Relaxed structures from a DFT study of GeCl4 adsorbed on Ru(0001), with a full layer of H in fcc hollows

They can include metastable forms and reference structures, such as a clean host or a free molecule. Learned potentials proposed many of the starting structures, and made any amorphous part.

A slab (Cl4GeH16Ru64), relaxed in r2SCAN+rVV10 with the first 32 atoms held:
85
Lattice="10.788 0 0 -5.394 9.3427 0 0 0 28" pbc="T T F"
Ru 0 1.557 5
Ru 2.697 1.557 5
Ru 5.394 1.557 5
Ru 8.091 1.557 5
Ru -1.349 3.893 5
Ru 1.349 3.893 5
Ru 4.045 3.893 5
Ru 6.743 3.893 5
Ru -2.697 6.229 5
Ru 0 6.229 5
Ru 2.697 6.229 5
Ru 5.394 6.229 5
Ru -4.045 8.564 5
Ru -1.349 8.564 5
Ru 1.349 8.564 5
Ru 4.045 8.564 5
Ru 1.349 0.779 7.126
Ru 4.045 0.779 7.126
Ru 6.743 0.779 7.126
Ru 9.44 0.779 7.126
Ru 0 3.114 7.126
Ru 2.697 3.114 7.126
Ru 5.394 3.114 7.126
Ru 8.091 3.114 7.126
Ru -1.349 5.45 7.126
Ru 1.349 5.45 7.126
Ru 4.045 5.45 7.126
Ru 6.743 5.45 7.126
Ru -2.697 7.786 7.126
Ru 0 7.786 7.126
Ru 2.697 7.786 7.126
Ru 5.394 7.786 7.126
Ru 0.005 1.555 9.233
Ru 2.702 1.554 9.235
Ru 5.399 1.555 9.232
Ru 8.096 1.555 9.23
Ru -1.344 3.89 9.233
Ru 1.353 3.89 9.232
Ru 4.051 3.89 9.232
Ru 6.748 3.89 9.233
Ru -2.692 6.226 9.233
Ru 0.004 6.225 9.23
Ru 2.702 6.226 9.233
Ru 5.4 6.225 9.23
Ru -4.04 8.561 9.232
Ru -1.344 8.561 9.232
Ru 1.354 8.561 9.233
Ru 4.05 8.561 9.233
Ru 1.358 0.776 11.336
Ru 4.051 0.776 11.336
Ru 6.752 0.775 11.336
Ru 9.446 0.775 11.337
Ru 0.008 3.11 11.338
Ru 2.705 3.108 11.336
Ru 5.402 3.11 11.338
Ru 8.099 3.109 11.338
Ru -1.34 5.446 11.337
Ru 1.355 5.446 11.337
Ru 4.055 5.447 11.336
Ru 6.749 5.446 11.338
Ru -2.689 7.781 11.338
Ru 0.008 7.78 11.336
Ru 2.705 7.781 11.338
Ru 5.402 7.78 11.337
H -1.335 2.329 12.376
H 1.353 2.334 12.37
H 4.063 2.333 12.369
H 6.75 2.328 12.376
H -2.687 4.666 12.372
H 0.013 4.664 12.376
H 2.707 4.68 12.361
H 5.401 4.663 12.376
H -4.035 7.005 12.376
H -1.338 7.005 12.376
H 1.358 7.001 12.375
H 4.057 7 12.375
H -2.686 9.33 12.37
H 0.022 9.33 12.36
H 2.707 9.338 12.375
H 5.392 9.33 12.361
Cl 4.476 0.53 15.208
Cl 1.018 0.556 15.214
Cl 2.773 3.536 15.209
Ge 2.757 1.541 15.915
Cl 2.765 1.544 18.029

A slab (Cl4GeH16Ru64), relaxed in r2SCAN+rVV10 with the first 32 atoms held:
85
Lattice="10.788 0 0 -5.394 9.3427 0 0 0 28" pbc="T T F"
Ru 0 1.557 5
Ru 2.697 1.557 5
Ru 5.394 1.557 5
Ru 8.091 1.557 5
Ru -1.349 3.893 5
Ru 1.349 3.893 5
Ru 4.045 3.893 5
Ru 6.743 3.893 5
Ru -2.697 6.229 5
Ru 0 6.229 5
Ru 2.697 6.229 5
Ru 5.394 6.229 5
Ru -4.045 8.564 5
Ru -1.349 8.564 5
Ru 1.349 8.564 5
Ru 4.045 8.564 5
Ru 1.349 0.779 7.126
Ru 4.045 0.779 7.126
Ru 6.743 0.779 7.126
Ru 9.44 0.779 7.126
Ru 0 3.114 7.126
Ru 2.697 3.114 7.126
Ru 5.394 3.114 7.126
Ru 8.091 3.114 7.126
Ru -1.349 5.45 7.126
Ru 1.349 5.45 7.126
Ru 4.045 5.45 7.126
Ru 6.743 5.45 7.126
Ru -2.697 7.786 7.126
Ru 0 7.786 7.126
Ru 2.697 7.786 7.126
Ru 5.394 7.786 7.126
Ru 0.005 1.555 9.232
Ru 2.702 1.554 9.234
Ru 5.399 1.554 9.232
Ru 8.096 1.555 9.232
Ru -1.344 3.89 9.232
Ru 1.353 3.89 9.232
Ru 4.051 3.89 9.231
Ru 6.748 3.89 9.231
Ru -2.692 6.226 9.232
Ru 0.005 6.225 9.232
Ru 2.702 6.226 9.233
Ru 5.399 6.225 9.231
Ru -4.04 8.562 9.233
Ru -1.344 8.562 9.234
Ru 1.354 8.562 9.232
Ru 4.05 8.562 9.232
Ru 1.357 0.773 11.336
Ru 4.052 0.774 11.336
Ru 6.75 0.774 11.338
Ru 9.447 0.774 11.338
Ru 0.007 3.111 11.337
Ru 2.705 3.111 11.337
Ru 5.402 3.111 11.337
Ru 8.099 3.11 11.338
Ru -1.34 5.446 11.338
Ru 1.356 5.446 11.337
Ru 4.053 5.446 11.337
Ru 6.75 5.445 11.337
Ru -2.689 7.783 11.336
Ru 0.008 7.781 11.337
Ru 2.705 7.782 11.337
Ru 5.401 7.782 11.337
H -1.335 2.328 12.376
H 1.361 2.341 12.366
H 4.053 2.341 12.366
H 6.749 2.328 12.375
H -2.687 4.67 12.375
H 0.009 4.665 12.375
H 2.707 4.665 12.374
H 5.406 4.665 12.375
H -1.329 6.999 12.369
H 1.358 7.001 12.373
H 4.056 7.002 12.374
H 6.742 6.997 12.365
H -2.688 9.338 12.371
H 0.018 9.33 12.367
H 2.707 9.338 12.375
H 5.397 9.33 12.368
Cl 4.406 0.991 15.212
Cl 0.949 1.079 15.216
Cl -2.792 7.385 15.222
Ge 2.652 0.04 15.92
Cl 2.654 0.047 18.035

A slab (Cl4GeH16Ru64), relaxed in r2SCAN+rVV10 with the first 32 atoms held:
85
Lattice="10.788 0 0 -5.394 9.3427 0 0 0 28" pbc="T T F"
Ru 0 1.557 5
Ru 2.697 1.557 5
Ru 5.394 1.557 5
Ru 8.091 1.557 5
Ru -1.349 3.893 5
Ru 1.349 3.893 5
Ru 4.045 3.893 5
Ru 6.743 3.893 5
Ru -2.697 6.229 5
Ru 0 6.229 5
Ru 2.697 6.229 5
Ru 5.394 6.229 5
Ru -4.045 8.564 5
Ru -1.349 8.564 5
Ru 1.349 8.564 5
Ru 4.045 8.564 5
Ru 1.349 0.779 7.126
Ru 4.045 0.779 7.126
Ru 6.743 0.779 7.126
Ru 9.44 0.779 7.126
Ru 0 3.114 7.126
Ru 2.697 3.114 7.126
Ru 5.394 3.114 7.126
Ru 8.091 3.114 7.126
Ru -1.349 5.45 7.126
Ru 1.349 5.45 7.126
Ru 4.045 5.45 7.126
Ru 6.743 5.45 7.126
Ru -2.697 7.786 7.126
Ru 0 7.786 7.126
Ru 2.697 7.786 7.126
Ru 5.394 7.786 7.126
Ru 0.005 1.555 9.232
Ru 2.702 1.554 9.233
Ru 5.399 1.555 9.233
Ru 8.096 1.555 9.231
Ru -1.344 3.89 9.232
Ru 1.354 3.891 9.232
Ru 4.051 3.89 9.23
Ru 6.747 3.89 9.233
Ru -2.692 6.226 9.233
Ru 0.005 6.226 9.233
Ru 2.702 6.225 9.231
Ru 5.399 6.226 9.232
Ru -4.041 8.562 9.233
Ru -1.344 8.562 9.233
Ru 1.353 8.562 9.231
Ru 4.05 8.562 9.232
Ru 1.356 0.773 11.336
Ru 4.053 0.774 11.339
Ru 6.749 0.774 11.336
Ru 9.448 0.774 11.336
Ru 0.006 3.111 11.336
Ru 2.705 3.11 11.337
Ru 5.401 3.11 11.338
Ru 8.099 3.11 11.337
Ru -1.341 5.445 11.337
Ru 1.356 5.446 11.338
Ru 4.053 5.445 11.337
Ru 6.75 5.446 11.339
Ru -2.691 7.782 11.338
Ru 0.008 7.782 11.337
Ru 2.702 7.782 11.335
Ru 5.403 7.782 11.336
H -1.336 2.331 12.371
H 1.361 2.341 12.361
H 4.053 2.33 12.376
H 6.753 2.33 12.372
H -2.688 4.665 12.375
H 0.011 4.665 12.374
H 2.708 4.665 12.375
H 5.403 4.669 12.376
H -4.031 6.999 12.374
H -1.338 7.001 12.373
H 1.36 7.002 12.375
H 4.045 6.994 12.359
H -5.392 9.34 12.369
H -2.684 9.334 12.375
H 0.011 9.338 12.375
H 2.708 9.33 12.364
Cl 8.336 1.121 15.239
Cl 1.002 1.337 15.244
Cl 4.862 7.584 15.235
Ge 10.124 0.232 15.942
Cl 10.118 0.224 18.058

A slab (Cl4GeH16Ru64), relaxed in r2SCAN+rVV10 with the first 32 atoms held:
85
Lattice="10.788 0 0 -5.394 9.3427 0 0 0 28" pbc="T T F"
Ru 0 1.557 5
Ru 2.697 1.557 5
Ru 5.394 1.557 5
Ru 8.091 1.557 5
Ru -1.349 3.893 5
Ru 1.349 3.893 5
Ru 4.045 3.893 5
Ru 6.743 3.893 5
Ru -2.697 6.229 5
Ru 0 6.229 5
Ru 2.697 6.229 5
Ru 5.394 6.229 5
Ru -4.045 8.564 5
Ru -1.349 8.564 5
Ru 1.349 8.564 5
Ru 4.045 8.564 5
Ru 1.349 0.779 7.126
Ru 4.045 0.779 7.126
Ru 6.743 0.779 7.126
Ru 9.44 0.779 7.126
Ru 0 3.114 7.126
Ru 2.697 3.114 7.126
Ru 5.394 3.114 7.126
Ru 8.091 3.114 7.126
Ru -1.349 5.45 7.126
Ru 1.349 5.45 7.126
Ru 4.045 5.45 7.126
Ru 6.743 5.45 7.126
Ru -2.697 7.786 7.126
Ru 0 7.786 7.126
Ru 2.697 7.786 7.126
Ru 5.394 7.786 7.126
Ru 0.005 1.555 9.232
Ru 2.702 1.555 9.233
Ru 5.4 1.554 9.23
Ru 8.096 1.554 9.232
Ru -1.344 3.89 9.233
Ru 1.354 3.89 9.233
Ru 4.05 3.89 9.233
Ru 6.747 3.889 9.232
Ru -2.692 6.226 9.232
Ru 0.005 6.226 9.233
Ru 2.702 6.226 9.232
Ru 5.399 6.226 9.231
Ru -4.041 8.562 9.231
Ru -1.343 8.562 9.232
Ru 1.354 8.562 9.232
Ru 4.05 8.562 9.233
Ru 1.355 0.775 11.336
Ru 4.054 0.775 11.337
Ru 6.75 0.775 11.338
Ru 9.448 0.775 11.338
Ru 0.007 3.11 11.338
Ru 2.705 3.11 11.338
Ru 5.401 3.109 11.337
Ru 8.098 3.11 11.339
Ru -1.342 5.446 11.336
Ru 1.356 5.446 11.338
Ru 4.052 5.446 11.336
Ru 6.752 5.447 11.335
Ru -2.689 7.779 11.335
Ru 0.007 7.782 11.339
Ru 2.705 7.781 11.338
Ru 5.401 7.782 11.336
H 2.709 0.001 12.361
H -1.339 2.332 12.376
H 1.359 2.328 12.375
H 4.056 2.33 12.375
H 6.753 2.333 12.375
H 0.014 4.664 12.373
H 2.709 4.667 12.375
H 5.4 4.661 12.361
H 8.093 4.659 12.368
H -4.036 7.002 12.368
H -1.336 7.011 12.369
H 1.356 7.001 12.375
H 4.057 7.001 12.374
H -5.382 9.336 12.374
H 0.008 9.336 12.375
H 2.707 9.337 12.373
Cl -1.689 5.593 15.271
Cl 5.641 5.658 15.265
Cl -3.366 8.618 15.267
Ge -3.401 6.623 15.973
Cl -3.409 6.626 18.088

A slab (Cl4GeH16Ru64), relaxed in rev-vdW-DF2 with the first 32 atoms held:
85
Lattice="10.8452 0 0 -5.4226 9.3922 0 0 0 28.1484" pbc="T T F"
Ru 0 1.565 5.027
Ru 2.711 1.565 5.027
Ru 5.423 1.565 5.027
Ru 8.134 1.565 5.027
Ru -1.356 3.914 5.027
Ru 1.356 3.914 5.027
Ru 4.066 3.914 5.027
Ru 6.779 3.914 5.027
Ru -2.711 6.262 5.027
Ru 0 6.262 5.027
Ru 2.711 6.262 5.027
Ru 5.423 6.262 5.027
Ru -4.066 8.609 5.027
Ru -1.356 8.609 5.027
Ru 1.356 8.609 5.027
Ru 4.066 8.609 5.027
Ru 1.356 0.783 7.164
Ru 4.066 0.783 7.164
Ru 6.779 0.783 7.164
Ru 9.49 0.783 7.164
Ru 0 3.131 7.164
Ru 2.711 3.131 7.164
Ru 5.423 3.131 7.164
Ru 8.134 3.131 7.164
Ru -1.356 5.479 7.164
Ru 1.356 5.479 7.164
Ru 4.066 5.479 7.164
Ru 6.779 5.479 7.164
Ru -2.711 7.827 7.164
Ru 0 7.827 7.164
Ru 2.711 7.827 7.164
Ru 5.423 7.827 7.164
Ru 0.005 1.563 9.281
Ru 2.716 1.563 9.282
Ru 5.428 1.563 9.28
Ru 8.139 1.563 9.279
Ru -1.351 3.911 9.281
Ru 1.36 3.911 9.28
Ru 4.072 3.911 9.28
Ru 6.783 3.911 9.281
Ru -2.706 6.259 9.281
Ru 0.004 6.258 9.279
Ru 2.716 6.259 9.281
Ru 5.428 6.258 9.279
Ru -4.062 8.607 9.28
Ru -1.351 8.607 9.28
Ru 1.361 8.607 9.281
Ru 4.072 8.607 9.281
Ru 1.364 0.78 11.395
Ru 4.072 0.78 11.394
Ru 6.785 0.779 11.396
Ru 9.495 0.78 11.396
Ru 0.007 3.127 11.397
Ru 2.718 3.125 11.394
Ru 5.429 3.127 11.396
Ru 8.141 3.126 11.397
Ru -1.348 5.475 11.396
Ru 1.361 5.475 11.396
Ru 4.075 5.475 11.395
Ru 6.784 5.475 11.396
Ru -2.704 7.823 11.396
Ru 0.007 7.823 11.396
Ru 2.718 7.823 11.397
Ru 5.429 7.822 11.395
H -1.344 2.342 12.443
H 1.361 2.345 12.438
H 4.08 2.345 12.438
H 6.784 2.342 12.443
H -2.702 4.691 12.44
H 0.012 4.689 12.443
H 2.72 4.701 12.432
H 5.429 4.689 12.443
H -4.058 7.042 12.443
H -1.347 7.042 12.443
H 1.363 7.038 12.442
H 4.077 7.038 12.442
H -2.702 9.382 12.438
H 0.016 9.383 12.434
H 2.72 9.388 12.442
H 5.423 9.382 12.432
Cl 4.442 0.535 15.33
Cl 0.948 0.561 15.335
Cl 2.717 3.573 15.331
Ge 2.704 1.557 16.047
Cl 2.706 1.558 18.184

A slab (Cl4GeH16Ru64), relaxed in vdW-DF2 with the first 32 atoms held:
85
Lattice="11.1785 0 0 -5.5893 9.6809 0 0 0 29.0136" pbc="T T F"
Ru 0 1.613 5.181
Ru 2.795 1.613 5.181
Ru 5.589 1.613 5.181
Ru 8.384 1.613 5.181
Ru -1.398 4.034 5.181
Ru 1.398 4.034 5.181
Ru 4.191 4.034 5.181
Ru 6.987 4.034 5.181
Ru -2.795 6.455 5.181
Ru 0 6.455 5.181
Ru 2.795 6.455 5.181
Ru 5.589 6.455 5.181
Ru -4.191 8.874 5.181
Ru -1.398 8.874 5.181
Ru 1.398 8.874 5.181
Ru 4.191 8.874 5.181
Ru 1.398 0.807 7.384
Ru 4.191 0.807 7.384
Ru 6.987 0.807 7.384
Ru 9.782 0.807 7.384
Ru 0 3.227 7.384
Ru 2.795 3.227 7.384
Ru 5.589 3.227 7.384
Ru 8.384 3.227 7.384
Ru -1.398 5.647 7.384
Ru 1.398 5.647 7.384
Ru 4.191 5.647 7.384
Ru 6.987 5.647 7.384
Ru -2.795 8.068 7.384
Ru 0 8.068 7.384
Ru 2.795 8.068 7.384
Ru 5.589 8.068 7.384
Ru 0.005 1.611 9.566
Ru 2.8 1.611 9.567
Ru 5.595 1.611 9.566
Ru 8.39 1.611 9.565
Ru -1.392 4.031 9.566
Ru 1.402 4.031 9.565
Ru 4.198 4.031 9.566
Ru 6.992 4.031 9.566
Ru -2.789 6.451 9.566
Ru 0.005 6.451 9.565
Ru 2.8 6.451 9.567
Ru 5.595 6.451 9.564
Ru -4.186 8.871 9.566
Ru -1.392 8.871 9.566
Ru 1.403 8.871 9.567
Ru 4.197 8.871 9.567
Ru 1.405 0.804 11.744
Ru 4.197 0.804 11.744
Ru 6.994 0.804 11.747
Ru 9.787 0.804 11.747
Ru 0.006 3.224 11.747
Ru 2.801 3.222 11.743
Ru 5.596 3.224 11.747
Ru 8.39 3.223 11.748
Ru -1.39 5.644 11.748
Ru 1.403 5.644 11.747
Ru 4.199 5.644 11.747
Ru 6.992 5.644 11.747
Ru -2.788 8.064 11.747
Ru 0.006 8.063 11.747
Ru 2.801 8.064 11.748
Ru 5.596 8.063 11.747
H -1.388 2.416 12.771
H 1.4 2.419 12.764
H 4.201 2.42 12.765
H 6.99 2.416 12.771
H -2.789 4.837 12.768
H 0.008 4.835 12.771
H 2.801 4.846 12.761
H 5.593 4.835 12.771
H -4.185 7.26 12.771
H -1.391 7.26 12.771
H 1.403 7.257 12.771
H 4.199 7.257 12.771
H -2.789 9.674 12.765
H 0.013 9.674 12.763
H 2.801 9.679 12.771
H 5.588 9.673 12.761
Cl 0.997 0.585 15.774
Cl 4.558 0.597 15.776
Cl 2.766 3.675 15.773
Ge 2.774 1.619 16.504
Cl 2.773 1.621 18.682
